Relaxed structures: amorphous Co78Hf13B9

A learned potential made each cell by melting and quenching, and DFT then relaxed it at 0 K.

A cell of the glass, with its volume free (B9Co77Hf13), relaxed in r2SCAN:
99
Lattice="10.4919 0 0 0 10.4919 0 0 0 10.4919" pbc="T T T"
Co 8.917 4.207 0.069
Co 4.93 3.167 0.193
Co 4.439 5.404 0.292
Co 10.299 6.512 0.38
Co 1.258 8.251 0.519
Co 2.265 6.103 0.673
Co 5.938 0.797 0.841
Co 4.05 7.737 0.773
Co 6.483 8.15 0.839
Co 2.622 3.657 0.852
Co 0.167 2.766 1.02
Hf 8.968 8.685 1
Co 1.675 1.232 1.324
Hf 8.546 1.191 1.323
Co 6.875 3.584 1.342
Co 3.052 9.815 1.286
B 5.134 9.492 1.43
Co 8.522 5.759 1.784
Co 6.11 5.981 1.754
Co 3.888 1.887 2.031
Co 0.353 4.875 1.961
Co 0.684 9.749 2.173
Co 8.936 3.395 2.522
B 4.087 6.4 2.472
Co 4.521 4.208 2.648
Co 6.917 9.841 2.606
Co 2.416 7.991 2.695
Co 0.039 7.333 2.846
Co 2.005 3.147 3.048
Co 2.238 5.622 3.02
Co 5.283 8.03 2.956
Co 4.479 10.372 3.107
Co 7.64 7.349 3.173
Co 10.293 1.329 3.318
Co 2.257 0.532 3.413
Hf 6.273 1.93 3.373
Co 9.231 9.547 3.361
Co 7.227 4.512 3.532
B 0.112 3.408 3.613
Co 9.559 5.333 3.958
Co 3.774 2.243 4.312
Co 5.591 5.858 4.264
B 7.65 9.035 4.406
Co 8.161 0.715 4.709
Co 3.372 4.836 4.814
B 7.853 6.102 4.912
Co 1.093 6.679 4.933
Hf 3.709 7.539 4.879
Co 5.886 9.818 4.864
Co 1.191 1.9 5.046
Co 9.181 2.939 5.045
Co 9.173 7.605 5.047
Hf 0.659 9.444 5.041
Co 5.379 3.624 5.169
Co 1.038 4.311 5.199
Co 6.574 7.622 5.399
B 7.21 2.543 5.587
Hf 3.488 0.034 5.682
Co 7.364 4.517 5.948
B 9.904 1.071 5.967
Co 5.829 1.201 6.162
Co 9.626 5.303 6.287
Hf 3.002 3.051 6.67
Co 4.937 5.822 6.742
Hf 8.237 9.61 6.729
Co 2.58 5.91 6.814
Co 2.274 8.286 6.776
Co 1.569 0.705 6.97
Co 0.023 2.737 7.049
Co 0.017 7.445 7.009
Co 8.241 1.734 7.187
Hf 5.174 8.681 7.4
Hf 7.574 6.602 7.492
Co 0.912 4.69 7.713
Hf 5.858 3.4 7.8
Co 10.226 0.228 7.989
Co 4.052 0.863 8.004
Co 8.525 4.005 8.126
Co 6.405 0.432 8.362
Co 9.676 5.867 8.75
Co 3.576 7.075 8.815
Co 1.341 6.813 8.933
B 3.884 2.629 8.983
Co 3.128 4.584 8.989
Co 9.827 8.418 9.013
Hf 2.32 9.522 8.965
Hf 1.56 2.129 9.186
Co 7.245 8.769 9.16
Co 8.449 0.163 9.392
Co 9.551 2.246 9.355
B 5.254 1.572 9.479
Co 5.712 6.934 9.489
Co 7.223 2.351 9.723
Co 6.67 4.81 9.788
Co 4.86 9.537 9.841
Co 0.787 4.544 9.995
Co 7.995 6.658 10.18
Co 0.18 0.045 10.406
Co 3.54 1.094 10.391

A cell of the glass, with its volume free (B9Co79Hf13), relaxed in r2SCAN:
101
Lattice="10.5568 0 0 0 10.5568 0 0 0 10.5568" pbc="T T T"
Co 1.295 2.059 0.033
Co 7.691 5.803 0.149
Co 9.343 1.858 0.172
Hf 10.197 4.513 0.171
Co 5.802 10.501 0.341
Co 5.815 4.186 0.573
Co 7.033 8.411 0.613
Co 7.021 1.934 0.772
Co 3.904 5.981 0.947
Co 9.104 7.46 0.946
Co 8.333 10.326 1.207
Co 0.341 8.797 1.261
Co 4.758 2 1.451
Co 0.213 0.63 1.592
Hf 2.844 9.334 1.648
Co 8.139 3.907 1.731
Co 2.205 3.976 1.843
Hf 1.32 6.516 1.885
Co 2.464 1.554 1.96
B 4.431 4.125 2.019
Co 0.148 2.902 2.159
Co 5.342 8.703 2.196
Hf 6.183 6.142 2.343
Co 9.012 5.85 2.55
Co 6.379 0.461 2.578
Co 8.509 1.773 2.617
Co 7.792 8.521 2.833
Co 6.294 3.092 2.953
B 9.804 7.71 2.991
Co 9.796 9.811 3.084
Co 4.076 0.354 3.275
Co 3.488 5.391 3.339
Co 3.604 7.701 3.414
Co 3.838 2.82 3.586
Co 1.646 0.111 3.667
Co 1.019 8.277 3.813
Co 1.127 4.751 3.858
Co 9.564 3.766 3.988
Co 10.121 1.241 4.179
Co 1.511 2.518 4.209
Co 7.884 0.002 4.253
Co 7.527 4.794 4.296
Co 5.23 4.404 4.602
Co 10.077 6.308 4.633
Co 7.511 7.094 4.586
Hf 5.701 9.383 4.677
Co 5.672 1.536 4.796
Co 5.181 6.797 4.816
Co 7.923 2.322 4.999
Co 2.211 6.58 5.015
Co 9.237 8.607 4.978
B 0.297 9.772 4.998
Co 3.283 1.15 5.287
Co 2.943 4.301 5.378
Hf 2.844 9.158 5.749
Co 1.065 0.634 6.1
Co 10.138 2.581 6.086
Co 9.167 0.289 6.187
B 7.097 0.459 6.162
Co 8.774 4.497 6.22
Co 0.595 7.907 6.274
Co 6.411 3.741 6.434
Co 4.339 2.751 6.544
Co 7.394 8.972 6.52
Co 6.819 6.086 6.56
Co 1.788 2.838 6.678
Co 4.424 5.691 6.684
Co 9.001 6.954 6.718
B 6.136 1.753 6.792
Hf 0.745 5.224 6.842
Co 5.119 0.065 7.039
Co 5.04 7.99 7.019
Co 7.997 2.108 7.451
Co 2.443 7.109 7.644
Co 9.514 9.075 7.611
B 7.696 3.997 7.915
Hf 2.881 1.071 8.132
Co 3.4 4.246 8.116
Co 1.274 9.24 8.08
Co 9.805 3.538 8.304
Hf 10.38 1.039 8.404
Co 8.679 5.598 8.526
Co 3.604 9.098 8.517
Hf 7.421 0.093 8.746
Co 6.114 5.061 8.668
Hf 7.083 7.576 8.768
Co 1.397 3.439 8.886
Co 4.255 6.677 8.963
Hf 5.48 2.496 9.07
B 4.953 10.461 9.065
Hf 0.048 7.227 9.291
Co 7.846 3.503 9.813
B 4.425 4.87 9.805
Co 2.153 5.484 9.842
Co 9.496 9.527 9.921
Co 2.373 7.852 10.175
Co 1.38 10.233 10.189
Co 3.606 0.642 10.449
B 5.673 6.197 10.404
Co 4.806 8.426 10.407
Co 3.374 3.315 10.541

A cell of the glass, with its volume free (B9Co77Hf13), relaxed in r2SCAN:
99
Lattice="10.4732 0 0 0 10.4732 0 0 0 10.4732" pbc="T T T"
B 9.702 1.965 0.031
Hf 5.817 0.821 0.116
Co 0.413 3.596 0.102
Co 2.739 7.943 0.196
B 3.666 9.889 0.158
Co 1.603 9.976 0.198
Co 8.065 3.146 0.257
Co 2.722 3.621 0.267
Co 3.356 1.5 0.357
Co 5.317 3.379 0.373
Co 1.526 5.89 0.438
Co 7.512 7.273 0.505
Co 9.898 0.141 0.843
Co 7.746 9.525 0.994
Co 5.709 5.732 1.335
Hf 10.293 7.867 1.327
Co 1.145 1.687 1.38
Hf 5.186 8.297 1.459
B 10.444 5.164 1.616
Co 8.484 5.616 1.872
Co 8.004 1.257 1.997
Co 9.693 3.022 2.085
Co 3.319 6.206 2.054
Co 3.266 10.468 2.076
Co 4.144 4.079 2.165
Co 1.615 4.192 2.244
B 1.098 10.111 2.216
Co 5.209 1.597 2.476
Co 2.32 8.381 2.517
Hf 6.959 3.664 2.577
B 8.97 9.813 2.561
Co 2.947 2.234 2.732
B 6.835 6.577 2.712
Co 8.131 8.018 2.889
Co 1.082 6.318 3.137
Co 6.621 10.092 3.081
Co 10.155 0.801 3.212
Co 9.838 4.781 3.618
Co 0.106 8.824 3.625
Co 5.382 5.541 3.697
Co 4.426 9.411 3.799
Co 2.935 4.895 4.195
Co 3.925 7.204 4.158
Co 1.879 10.359 4.169
Co 8.793 2.438 4.295
Co 4.702 3.313 4.28
Co 6.603 1.605 4.39
Hf 1.187 2.761 4.45
Co 7.835 5.869 4.37
Co 6.287 7.967 4.395
Co 1.86 7.683 4.802
Hf 3.953 1.134 4.984
Hf 8.518 9.555 5.03
Co 6.836 3.946 5.15
Co 10 7.008 5.081
Co 10.256 0.901 5.555
Co 1.086 5.191 5.626
Co 6.1 10.22 5.7
Co 9.288 4.21 5.8
B 4.812 4.488 5.912
Co 5.636 6.343 5.926
Co 0.828 9.372 6.045
Co 7.943 7.264 6.232
Co 3.284 5.987 6.314
Hf 3.666 8.887 6.438
Co 3.007 3.39 6.459
Co 1.972 0.909 6.646
Co 5.407 2.676 6.686
Hf 7.932 1.811 6.798
Co 0.389 2.888 6.937
Co 1.336 7.144 6.964
Co 6.147 8.36 7.247
B 3.703 1.647 7.326
Co 9.817 5.91 7.337
Hf 7.235 4.939 7.413
Co 9.822 8.345 7.379
B 4.75 6.945 7.594
Co 8.016 9.781 7.617
Co 5.628 0.44 7.901
Co 4.649 4.899 8.001
Co 1.867 9.091 8.325
Hf 10.463 0.493 8.414
Hf 1.709 4.772 8.355
Co 9.342 3.116 8.648
Co 3.068 6.923 8.635
Co 7.992 7.259 8.592
Co 3.257 0.379 8.8
Co 1.82 2.291 8.865
Co 4.228 2.732 8.871
Co 6.622 2.807 8.88
Co 4.456 8.881 9.095
Co 0.604 7.372 9.219
Co 5.662 6.917 9.423
Co 6.731 9.133 9.461
Co 8.193 0.83 9.608
Co 9.227 8.919 9.675
Hf 9.381 5.496 9.897
Co 6.816 4.997 9.98
Co 3.946 5.449 10.28

A cell of the glass, with its volume free (B9Co79Hf13), relaxed in r2SCAN:
101
Lattice="10.5766 0 0 0 10.5766 0 0 0 10.5766" pbc="T T T"
Hf 0.966 7.115 0.223
Co 7.345 8.867 0.181
Hf 0.474 3.489 0.433
Co 2.068 9.405 0.429
Co 9.784 9.718 0.437
Co 4.677 9.673 0.517
Co 0.891 0.794 0.606
Co 5.562 5.404 0.594
Co 3.666 7.383 0.757
Co 9.237 1.614 1.021
Co 2.684 5.049 1
Co 2.523 2.358 1.336
Co 6.396 3.045 1.594
Co 7.935 5.326 1.625
Co 5.951 7.534 1.691
Co 4.568 1.418 1.789
Hf 7.072 0.459 1.947
B 2.297 8.376 2.072
Co 4.269 3.763 2.227
Co 10.174 5.724 2.241
Hf 8.432 8.021 2.332
Co 0.385 8.718 2.343
B 4.813 10.123 2.44
Co 2.673 10.531 2.405
Co 4.259 6.054 2.573
Co 9.821 0.057 2.672
Co 0.77 1.747 2.841
Co 1.787 6.484 2.762
Co 1.266 4.028 2.878
Hf 8.871 3.222 3.002
Co 6.251 4.879 3.03
Co 4.024 8.408 3.014
B 2.97 4.769 3.541
Co 3.027 2.482 3.695
Co 6.161 9.183 3.687
Co 5.757 2.43 3.907
Co 8.137 5.81 4.055
Co 10.13 7.26 4.084
Co 4.422 0.392 4.155
Co 1.873 8.506 4.156
Co 8.145 10.272 4.181
Co 5.69 6.874 4.274
Co 0.009 5.005 4.521
Co 3.215 6.52 4.63
B 6.944 3.936 4.7
Co 4.672 4.422 4.738
Co 9.938 1.19 4.775
Hf 1.984 0.383 5.027
Co 10.278 9.325 4.99
Co 7.753 1.905 5.158
Co 0.898 2.843 5.169
Co 6.238 0.229 5.567
Co 8.774 3.937 5.609
Co 2.448 4.478 5.589
Co 1.099 6.806 5.704
Hf 7.464 8.176 5.692
Hf 4.125 8.66 5.744
Co 3.744 2.356 5.903
B 4.621 6.057 5.979
Co 6.627 5.515 6.105
Co 9.197 6.229 6.143
B 4.339 0.456 6.283
Co 8.631 10.508 6.448
Co 6.053 3.204 6.457
Co 1.582 8.87 6.671
Co 9.77 2.279 6.908
Co 0.457 4.741 6.877
Co 0.29 0.236 7.087
Co 2.901 6.402 7.114
Co 9.734 8.411 7.213
Co 4.253 4.441 7.391
Co 5.28 7.123 7.525
Co 2.899 0.129 7.594
Co 8.021 4.339 7.75
Co 5.4 9.849 7.654
Hf 7.304 1.461 7.912
Hf 1.834 2.472 7.924
Co 4.642 1.796 7.979
Co 7.65 6.827 7.98
Co 0.997 7.199 8.155
Co 7.514 9.163 8.264
Co 9.759 5.974 8.424
B 9.302 10.156 8.477
Co 10.038 3.639 8.723
Co 6.069 5.117 8.752
Hf 3.29 8.546 8.875
Co 1.633 5.042 9.021
Co 0.745 9.612 9.038
B 4.577 0.146 9.19
Co 10.093 1.334 9.309
Co 3.742 5.969 9.401
Co 9.343 8.049 9.529
B 6.158 10.033 9.597
Co 5.611 7.658 9.748
Co 8.018 0.378 10
Hf 4.267 3.404 10.047
Co 3.001 0.892 10.088
Co 5.773 1.35 10.339
Hf 7.838 3.409 10.261
Co 7.534 6.5 10.268
Co 9.554 5.509 10.571
